Relaxed structures: amorphous Ni72P18W10

A learned potential made each cell by melting and quenching, and DFT then relaxed it at 0 K.

A cell of the glass, with its volume free (Ni72P18W10), relaxed in r2SCAN:
100
Lattice="10.4206 0 0 0 10.4206 0 0 0 10.4206" pbc="T T T"
Ni 6.87 4.905 0.039
W 2.789 3.589 0.196
Ni 1.421 5.954 0.273
P 2.819 0.306 0.352
Ni 4.297 5.523 0.367
W 9.207 5.764 0.482
P 6.589 9.413 0.509
P 9.908 1.586 0.56
Ni 0.242 3.692 0.558
Ni 8.538 8.34 0.559
Ni 8.156 2.911 0.773
Ni 6.178 1.101 0.872
Ni 5.25 3.307 0.855
Ni 6.321 7.262 0.962
Ni 0.022 9.998 1.037
Ni 3.535 7.544 1.407
Ni 1.489 1.588 1.734
Ni 0.252 7.7 1.718
Ni 8.538 0.767 2.148
Ni 5.131 9.31 2.093
Ni 2.21 9.547 2.099
Ni 2.773 5.369 2.245
W 4.097 1.174 2.265
Ni 5.747 5.225 2.28
Ni 8.141 4.665 2.448
Ni 0.249 5.336 2.449
P 1.602 3.607 2.542
Ni 9.882 2.824 2.643
Ni 8.301 7.043 2.629
P 9.223 9.075 2.722
W 6.575 2.836 2.89
Ni 4.135 3.592 3.021
P 1.882 7.204 2.995
P 5.312 7.251 2.987
Ni 6.431 0.47 3.228
Ni 3.515 8.358 3.768
Ni 6.772 8.594 3.865
Ni 2.355 2.232 3.975
P 2.352 0.004 4.109
P 8.792 1.808 4.129
P 9.202 5.489 4.114
Ni 0.683 8.864 4.106
Ni 4.342 5.7 4.272
Ni 8.485 10.185 4.445
Ni 0.464 3.894 4.577
Ni 0.643 6.379 4.597
P 4.643 2.254 4.651
W 6.834 6.025 4.651
Ni 4.688 10.377 4.652
Ni 0.413 1.164 4.856
Ni 8.186 3.721 4.926
W 8.854 7.793 5.149
Ni 6.671 1.607 5.289
Ni 5.798 3.947 5.55
Ni 2.738 6.844 5.55
Ni 5.07 7.81 5.473
Ni 3.399 3.874 5.653
Ni 3.126 1.308 6.049
Ni 2.901 9.257 6.044
P 1.518 2.925 6.215
W 6.947 9.444 6.345
Ni 8.826 1.307 6.382
Ni 10.069 9.759 6.363
Ni 0.582 7.55 6.556
Ni 1.447 5.122 6.717
W 9.036 5.686 6.685
Ni 9.892 3.371 6.837
W 4.51 5.777 6.871
Ni 6.836 7.072 6.903
P 4.768 10.407 6.89
P 7.498 2.919 6.958
Ni 5.18 2.183 7.301
Ni 0.921 1.232 7.397
Ni 6.762 4.8 7.646
P 1.401 9.378 7.608
Ni 8.991 8.129 7.763
Ni 4.763 8.392 7.817
Ni 2.493 7.45 7.87
Ni 2.896 2.886 8.012
P 8.348 10.35 8.055
Ni 3.095 0.136 8.319
Ni 0.162 6.138 8.575
Ni 6.025 0.309 8.69
Ni 9.42 1.92 8.82
Ni 0.847 3.832 8.754
Ni 2.755 5.3 8.761
Ni 4.792 4.065 8.917
Ni 8.821 4.229 8.989
Ni 5.629 6.464 9.013
Ni 8.017 6.456 8.998
Ni 6.939 8.563 8.988
Ni 10.278 9.922 9.012
W 6.722 2.649 9.265
P 3.691 7.292 9.642
Ni 1.427 1.595 9.721
Ni 4.234 1.731 9.787
P 10.374 7.83 9.894
Ni 1.943 8.807 9.966
Ni 8.144 0.365 10.144
Ni 4.466 9.344 10.141

A cell of the glass, with its volume free (Ni72P18W10), relaxed in r2SCAN:
100
Lattice="10.4339 0 0 0 10.4339 0 0 0 10.4339" pbc="T T T"
Ni 6.432 6.883 0.206
Ni 1.466 0.302 0.368
Ni 3.217 2.148 0.454
Ni 7.781 4.636 0.493
Ni 1.109 6.514 0.527
P 0.339 2.104 0.565
Ni 1.336 4.024 0.559
Ni 3.716 10.058 0.745
Ni 6.185 10.231 0.77
Ni 8.645 2.253 0.934
W 8.789 7.352 0.942
P 4.956 8.235 1.014
Ni 5.234 4.969 1.089
Ni 8.464 9.844 1.236
Ni 0.418 8.666 1.33
Ni 2.826 7.925 1.496
P 5.013 1.418 1.606
Ni 2.992 5.511 1.559
Ni 9.849 5.147 2.023
Ni 10.329 0.481 2.241
Ni 6.365 3.151 2.165
Ni 6.854 8.244 2.248
P 1.828 9.783 2.495
Ni 0.114 2.867 2.644
Ni 3.121 1.017 2.684
Ni 3.521 3.398 2.671
W 7.222 5.688 2.731
P 8.447 3.576 2.815
P 1.5 4.594 2.838
Ni 4.832 6.94 2.83
Ni 4.847 9.612 2.783
Ni 7.913 1.44 3.144
Ni 0.994 6.906 3.058
P 5.027 4.805 3.345
Ni 9.101 8.917 3.295
P 9.225 6.772 3.518
Ni 5.39 1.579 3.78
Ni 2.898 8.397 3.804
Ni 3.034 5.716 4.083
Ni 6.79 9.974 4.125
P 9.499 0.528 4.259
Ni 1.306 0.776 4.29
Ni 0.056 5.101 4.548
P 5.285 8.348 4.523
Ni 7.375 7.69 4.625
P 3.332 1.822 4.661
Ni 1.743 3.303 4.651
W 6.823 3.512 4.713
Ni 9.409 2.882 4.839
Ni 4.272 3.731 5.082
Ni 3.938 10.146 5.062
P 1.75 7.273 5.165
Ni 8.225 5.522 5.271
Ni 5.638 5.989 5.274
Ni 10.056 7.501 5.43
Ni 7.607 1.27 5.594
Ni 8.618 9.506 5.668
Ni 3.807 7.696 5.981
Ni 1.571 9.426 5.988
Ni 5.011 1.468 6.211
Ni 1.834 5.344 6.179
W 10.257 0.955 6.528
Ni 2.331 1.341 6.532
W 6.184 9.469 6.609
Ni 0.508 3.368 6.771
Ni 8.248 3.631 6.91
Ni 8.12 7.475 6.986
Ni 2.949 3.606 7.14
Ni 5.505 3.842 7.104
P 6.95 5.48 7.064
W 9.941 5.606 7.15
P 6.692 2.034 7.357
Ni 1.452 7.386 7.365
Ni 9.989 9.011 7.468
Ni 3.767 9.927 7.479
Ni 3.862 5.688 7.626
Ni 8.183 0.265 7.746
Ni 5.851 7.208 7.853
P 3.633 7.771 8.105
Ni 1.291 0.008 8.272
Ni 4.204 2.086 8.433
Ni 6.008 0.552 8.801
W 1.613 2.479 8.818
Ni 1.468 5.296 8.775
Ni 9.779 3.777 8.918
Ni 8.09 6.04 8.934
Ni 9.784 1.399 9.089
Ni 10.176 7.273 9.078
Ni 7.574 2.684 9.196
Ni 5.922 4.96 9.174
W 7.669 8.61 9.168
P 3.186 0.444 9.316
Ni 5.033 8.887 9.367
W 3.604 4.229 9.631
W 1.886 8.476 9.626
Ni 9.916 9.562 9.788
P 7.876 0.627 10
Ni 3.881 6.677 10.03
P 9.852 5.405 10.22
Ni 5.522 2.825 10.388

A cell of the glass, with its volume free (Ni72P18W10), relaxed in r2SCAN:
100
Lattice="10.4402 0 0 0 10.4402 0 0 0 10.4402" pbc="T T T"
Ni 0.658 7.713 0.231
W 4.678 6.101 0.273
Ni 3.273 2.001 0.442
P 4.917 3.666 0.417
Ni 7.137 3.829 0.49
Ni 9.773 9.713 0.469
Ni 7.248 6.291 0.633
Ni 3.637 8.335 0.556
Ni 1.419 3.786 0.743
Ni 8.63 1.751 1.04
W 9.651 5.635 1.032
Ni 2.133 6.02 1.077
Ni 0.676 1.527 1.229
Ni 5.212 10.193 1.244
Ni 7.841 8.562 1.515
Ni 2.749 0.12 1.902
P 6.866 0.919 1.908
P 10.005 3.33 1.93
Ni 3.467 4.091 1.949
Ni 5.684 7.548 2.183
P 0.664 9.941 2.157
Ni 5.807 4.987 2.319
Ni 2.008 8.234 2.295
Ni 5.313 2.431 2.403
Ni 10.028 7.963 2.437
Ni 7.968 3.674 2.604
P 4.072 8.969 2.71
Ni 8.999 0.043 2.79
P 3.08 2.047 2.855
P 1.036 6.361 2.958
Ni 7.962 6.418 2.967
Ni 1.389 3.31 3.136
W 3.693 6.258 3.063
Ni 9.891 4.905 3.544
Ni 6.397 9.695 3.492
P 8.352 8.481 3.728
Ni 1.084 0.947 3.786
Ni 4.136 0.442 3.922
Ni 7.367 1.595 3.871
P 6.87 4.501 4.252
Ni 3.697 3.684 4.411
Ni 5.853 6.409 4.368
P 9.446 1.311 4.704
Ni 1.656 5.089 4.658
Ni 2.04 7.561 4.684
Ni 4.364 8.376 4.732
Ni 10.05 7.114 4.818
Ni 10.102 9.592 4.754
Ni 8.619 3.354 5.013
P 5.831 0.625 5.278
Ni 0.52 2.834 5.389
Ni 5.973 2.877 5.379
Ni 8.173 5.776 5.444
Ni 7.109 8.197 5.383
W 3.714 5.952 5.634
Ni 2.362 9.999 5.561
Ni 7.88 0.021 5.781
P 10.212 4.889 5.773
Ni 3.959 1.637 6.145
P 0.821 8.424 6.225
P 1.763 1.459 6.426
Ni 6.084 5.139 6.474
Ni 5.348 7.407 6.701
Ni 4.779 9.765 6.708
Ni 9.224 1.722 6.917
P 4.576 3.632 6.896
Ni 9.139 8.55 6.924
Ni 2.387 3.559 6.967
Ni 1.569 5.906 7.004
Ni 2.899 8.011 6.965
Ni 7.676 3.535 7.125
P 7.543 6.976 7.162
Ni 0.451 10.351 7.304
Ni 9.605 6.193 7.398
W 6.348 1.272 7.708
Ni 10.22 3.787 7.692
Ni 6.82 9.02 7.932
Ni 2.843 0.284 8.015
Ni 4.132 5.563 7.976
P 8.618 10.363 7.974
Ni 0.673 7.922 8.325
Ni 4.076 2.263 8.57
Ni 4.524 8.048 8.718
Ni 5.887 3.931 8.797
Ni 6.312 6.419 8.837
W 1.496 2.311 9.072
Ni 7.945 2.379 9.14
W 8.276 4.956 9.109
P 2.548 8.869 9.1
Ni 4.956 10.304 9.204
Ni 2.634 6.728 9.319
Ni 9.907 1.02 9.355
W 0.642 5.442 9.372
W 8.703 7.717 9.547
Ni 3.05 4.278 9.613
Ni 9.843 3.308 10.117
W 7.481 10.328 10.132
Ni 1.626 10.429 10.15
Ni 5.828 1.808 10.293
Ni 6.144 8.31 10.337

A cell of the glass, with its volume free (Ni72P18W10), relaxed in r2SCAN:
100
Lattice="10.4157 0 0 0 10.4157 0 0 0 10.4157" pbc="T T T"
W 7.598 3.078 0.167
P 0.597 0.541 0.283
Ni 6.182 8.915 0.348
W 8.48 0.636 0.381
Ni 3.799 0.485 0.523
Ni 7.687 6.309 0.499
P 9.763 7.089 0.669
P 2.892 7.244 0.695
Ni 1.867 9.187 1
Ni 5.285 6.655 1.081
Ni 3.109 3.448 1.308
Ni 1.099 5.946 1.38
Ni 8.369 8.608 1.398
Ni 5.406 2.581 1.499
P 0.921 3.739 1.459
Ni 9.214 4.422 1.494
Ni 1.799 1.487 1.78
Ni 4.175 8.698 1.758
Ni 6.868 4.564 2.028
Ni 9.922 2.048 2.051
Ni 5.758 0.306 2.179
P 4.68 4.637 2.167
Ni 10.315 10.084 2.255
P 3.137 10.373 2.528
Ni 7.552 2.189 2.587
Ni 3.312 6.404 2.619
P 7.939 10.409 2.648
Ni 8.209 6.505 2.828
Ni 0.039 7.639 2.774
W 6.358 8.324 2.792
Ni 3.722 1.901 3.49
Ni 10.271 5.129 3.461
Ni 5.581 6.127 3.469
Ni 1.369 3.237 3.562
Ni 2.226 8.617 3.588
P 1.538 6.393 3.83
Ni 5.753 3.392 3.886
Ni 9.299 3.095 4.036
Ni 8.704 8.78 4.005
Ni 3.476 4.363 4.07
Ni 4.535 9.826 4.101
W 1.547 0.869 4.225
Ni 9.279 0.737 4.275
W 7.689 4.81 4.426
P 0.303 9.288 4.521
Ni 6.881 10.277 4.592
P 5.422 1.415 4.802
Ni 7.096 7.314 4.924
Ni 3.346 6.569 5.141
Ni 9.407 6.641 5.052
P 5.066 7.952 5.26
Ni 1.261 5.017 5.533
Ni 7.597 2.265 5.716
Ni 5.532 5.454 5.664
Ni 1.124 7.635 5.744
Ni 2.387 2.89 5.811
Ni 3.548 0.833 5.925
Ni 3.204 8.911 5.901
W 10.391 2.172 6.029
Ni 9.388 4.394 6.08
Ni 5.021 2.992 6.265
P 3.519 4.726 6.34
Ni 1.157 10.132 6.475
W 8.645 10.241 6.496
P 8.727 7.855 6.71
Ni 6.01 0.57 6.815
P 6.964 3.977 6.924
Ni 7.536 6.076 6.944
Ni 6.504 8.473 6.989
Ni 10.281 6.143 7.395
Ni 4.299 7.291 7.373
P 2.087 1.507 7.5
Ni 2.217 5.852 7.673
P 2.216 8.153 7.729
Ni 0.814 3.676 7.874
Ni 5.16 5.06 7.932
Ni 10.392 8.622 7.865
Ni 8.866 3.239 8.073
Ni 3.31 3.444 8.192
Ni 4.092 0.903 8.417
W 10.12 0.896 8.373
Ni 7.673 1.273 8.356
Ni 5.919 2.818 8.582
P 5.603 9.689 8.611
Ni 8.628 7.179 8.882
Ni 7.835 9.415 8.931
Ni 1.851 9.977 8.944
Ni 7.338 4.901 8.999
W 6.066 7.061 9.135
W 9.823 5.113 9.536
Ni 3.691 6.134 9.511
Ni 3.865 8.658 9.533
Ni 1.239 7.176 9.569
Ni 2.073 1.948 9.689
Ni 1.824 4.533 9.922
P 4.257 2.476 10.028
Ni 6.055 0.899 10.113
Ni 10.068 9.065 10.149
Ni 10.151 2.768 10.162
Ni 5.289 4.473 10.348

A cell of the glass, with its volume free (Ni72P18W10), relaxed in r2SCAN:
100
Lattice="10.4182 0 0 0 10.4182 0 0 0 10.4182" pbc="T T T"
Ni 2.548 1.592 0.038
Ni 9.895 6.943 0.221
Ni 8.403 1.211 0.324
P 2.168 3.935 0.332
Ni 6.006 6.459 0.422
Ni 9.745 9.665 0.448
Ni 0.199 1.898 0.458
Ni 3.856 5.243 0.553
Ni 5.366 8.682 0.817
Ni 0.266 4.744 1.003
P 1.415 10.386 0.962
Ni 4.064 2.994 1.218
W 6.516 2.388 1.297
Ni 4.785 0.555 1.463
Ni 8.022 5.086 1.464
Ni 3.077 8.953 1.601
Ni 7.2 9.867 1.675
W 1.901 6.608 1.772
P 8.883 8.142 1.792
Ni 1.594 2.877 2.134
Ni 4.387 6.908 2.222
Ni 0.629 8.701 2.32
W 9.431 3.226 2.407
Ni 2.679 0.827 2.513
W 5.808 4.84 2.516
Ni 6.974 7.456 2.486
P 8.277 1.11 2.606
Ni 9.836 6.394 2.606
Ni 0.131 0.82 2.682
Ni 3.317 4.772 2.822
W 4.97 9.051 3.288
Ni 4.934 2.632 3.355
Ni 1.021 4.663 3.49
Ni 8.784 9.536 3.453
Ni 6.339 0.685 3.65
Ni 7.299 3.041 3.753
Ni 7.91 5.384 3.838
Ni 2.61 9.231 3.923
P 2.907 2.97 4.032
Ni 5.71 6.672 4.328
Ni 1.001 7.284 4.255
Ni 3.329 6.861 4.388
Ni 3.783 0.828 4.613
Ni 8.931 1.25 4.706
P 10.112 5.69 4.698
Ni 8.802 7.468 4.802
Ni 0.445 9.848 4.776
W 1.014 1.878 4.86
Ni 9.514 3.584 4.863
Ni 4.375 4.429 4.934
Ni 6.755 8.786 5.062
P 5.472 0.017 5.611
Ni 5.746 2.219 5.627
Ni 6.626 4.574 5.685
P 8.905 9.541 5.661
P 1.987 8.444 5.82
Ni 1.193 4.23 6.033
Ni 4.165 8.75 6.018
P 7.811 2.743 6.075
P 6.999 6.717 6.131
Ni 3.279 2.58 6.316
Ni 8.861 5.523 6.348
Ni 2.197 0.187 6.43
Ni 4.76 6.32 6.467
Ni 7.382 0.47 6.574
Ni 0.028 8.183 6.748
Ni 9.968 0.641 6.838
Ni 2.022 6.414 6.759
P 3.302 4.677 6.86
Ni 8.007 8.367 7.218
Ni 9.458 3.356 7.378
Ni 1.196 2.211 7.46
Ni 4.971 0.836 7.554
Ni 5.254 3.648 7.572
P 0.359 5.32 7.796
Ni 7.485 4.55 8.028
Ni 2.275 8.51 8.024
P 4.347 7.778 8.131
Ni 5.953 9.167 8.072
P 2.946 1.278 8.28
Ni 6.419 6.757 8.329
Ni 9.18 6.666 8.356
W 7.122 2.059 8.568
Ni 4.155 5.642 8.672
Ni 3.099 3.472 8.821
Ni 8.545 10.267 8.755
P 9.762 1.805 8.872
P 10.138 8.57 8.9
Ni 0.954 0.139 8.988
Ni 0.573 3.712 9.259
Ni 4.836 1.952 9.615
Ni 1.72 5.923 9.628
W 3.842 9.846 9.659
P 7.935 5.754 9.833
Ni 6.323 0.145 9.96
W 5.954 4.158 9.982
W 7.564 8.313 10.045
Ni 8.627 3.55 10.147
Ni 3.603 7.423 10.209
Ni 1.429 8.419 10.31

A cell of the glass, with its volume free (Ni72P18W10), relaxed in r2SCAN:
100
Lattice="10.4178 0 0 0 10.4178 0 0 0 10.4178" pbc="T T T"
Ni 6.823 3.532 0.076
P 2.365 4.837 0.072
Ni 4.231 5.961 0.096
Ni 8.512 6.721 0.15
P 2.362 8.774 0.191
Ni 7.988 9.222 0.21
Ni 0.213 8.47 0.464
Ni 1.465 0.365 0.577
Ni 0.201 5.464 0.639
Ni 0.326 2.569 0.697
Ni 4.422 8.1 0.978
Ni 4.393 3.82 1.15
Ni 5.439 10.276 1.146
Ni 2.199 6.909 1.221
W 9.533 0.373 1.335
P 8.543 4.679 1.314
Ni 6.43 5.612 1.368
Ni 3.634 1.483 1.533
Ni 8.431 2.492 1.688
W 6.74 8.029 1.917
Ni 6.045 2.183 2.028
P 1.92 2.684 2.209
Ni 3.117 9.627 2.182
Ni 9.041 8.655 2.329
Ni 2.075 4.816 2.38
P 0.373 7.257 2.409
Ni 7.371 0.1 2.506
Ni 10.09 4.064 2.732
Ni 8.745 6.352 2.663
Ni 0.843 9.697 2.744
W 4.134 6.24 2.776
Ni 0.126 1.742 2.996
P 5.563 4.189 3.025
Ni 7.67 4.279 3.427
Ni 4.959 8.569 3.434
W 4.799 0.635 3.469
Ni 3.738 3.105 3.548
Ni 2.287 7.742 3.638
Ni 2.294 1.139 3.762
Ni 6.401 6.398 3.81
Ni 8.384 2.077 4.006
Ni 0.47 5.853 4.08
Ni 9.261 10.326 4.105
Ni 7.407 8.627 4.191
Ni 10.257 8.204 4.439
Ni 1.47 3.531 4.464
W 6.162 2.4 4.791
Ni 2.681 5.67 4.841
Ni 3.256 9.698 4.894
P 1.019 10.093 4.893
Ni 9.522 4.003 5.096
Ni 4.866 4.764 5.072
Ni 8.668 6.314 5.127
Ni 0.003 1.645 5.417
W 4.325 7.467 5.536
Ni 5.742 9.992 5.471
P 7.817 0.224 5.642
Ni 3.868 1.607 5.662
Ni 7.2 4.578 5.882
P 6.657 6.704 5.965
P 10.003 7.393 6.412
W 1.883 8.11 6.362
Ni 8.135 2.242 6.451
P 0.678 3.375 6.538
Ni 8.099 8.429 6.52
Ni 2.81 4.007 6.734
Ni 0.78 5.599 6.717
Ni 10.095 9.782 6.666
Ni 1.827 0.543 6.755
P 4.876 3.29 6.786
Ni 5.821 1.331 7.301
P 2.888 6.13 7.28
W 4.002 9.919 7.299
Ni 5.073 5.675 7.408
Ni 5.864 8.164 7.428
Ni 9.167 4.292 7.473
Ni 8.018 0.195 7.901
Ni 10.171 1.981 7.948
Ni 3.454 1.885 8.045
Ni 6.62 3.728 8.047
Ni 7.618 6.267 8.083
Ni 9.723 7.957 8.536
Ni 1.548 9.3 8.623
P 8.075 2.274 8.678
P 7.635 8.564 8.655
Ni 1.02 4.078 8.835
W 3.837 7.857 8.797
P 1.503 1.154 8.897
Ni 4.234 3.999 9.017
P 9.832 5.762 8.95
Ni 1.495 6.616 9.097
Ni 5.855 9.908 9.144
Ni 9.929 0.04 9.406
P 6.048 5.32 9.471
Ni 3.556 0.022 9.77
Ni 9.155 3.763 9.845
W 5.154 1.821 9.935
Ni 6.205 7.456 9.903
Ni 2.568 2.618 10.162
Ni 7.48 1.095 10.359
